Computed properties of Hf4CSb4 (I4/mmm)

This crystal was derived from Hf4CP4 (I4/mmm; itself a randomly generated crystal) by replacing P by Sb.

Method
Quantum ESPRESSO relaxed the cell in PBEsol, with GBRV 1.5 ultrasoft PBEsol pseudopotentials, cutoffs of 45 Ry for the orbitals and 360 Ry for the density, and Gaussian smearing of 0.1 eV. That geometry also served for SCAN (VASP). A copy was also relaxed with the machine-learned potential PET-OMat-S.

Computing times, on virtual CPUs of a shared server
Method | k-points | One run
PBEsol (Quantum ESPRESSO) | 7×7×7 | 3.6 min on 8 CPUs
SCAN (VASP) | 7×7×7 | not given
PET-OMat-S | n/a | under 1 s on 1 CPU
One run is the wall time to compute the 9-atom cell from scratch, at fixed geometry with those k-points, plus any analysis of its bands, orbitals and charges, which differs between methods.

The cell's proportions changed by 29% as it relaxed. A machine-learned potential finds that this structure, once disturbed, distorts and gains at least 290 meV per atom. The density of states is a broadened average over interpolated bands, and can be 20% or more from the value at the Fermi level itself. The formation energy's elemental references include diamond-cubic C.

Properties
Formation energy (eV/atom): PBEsol gives 0.151, PET-OMat-S gives 0.099
Volume per atom (Å³): PBEsol gives 29.12, PET-OMat-S gives 30.68
Density of states at E_F (states/eV per atom): PBEsol gives 0.87, SCAN gives 0.80

It has no band gap in PBEsol, and the states at the Fermi level are mainly Hf d.

Stability
At 0 K, PET-OMat-S finds almost no stiffness against one strain. In PBEsol it is unstable against its elements.

Structure
data_Hf4CSb4
_symmetry_space_group_name_H-M 'I4/mmm'
_symmetry_Int_Tables_number 139
_cell_length_a 4.502
_cell_length_b 4.502
_cell_length_c 25.862
_cell_angle_alpha 90
_cell_angle_beta 90
_cell_angle_gamma 90
loop_
_atom_site_label
_atom_site_fract_x
_atom_site_fract_y
_atom_site_fract_z
C1 0 0 0.5
Sb1 0 0 0.0746
Sb2 0 0.5 0.25
Hf1 0 0.5 0
Hf2 0 0 0.1814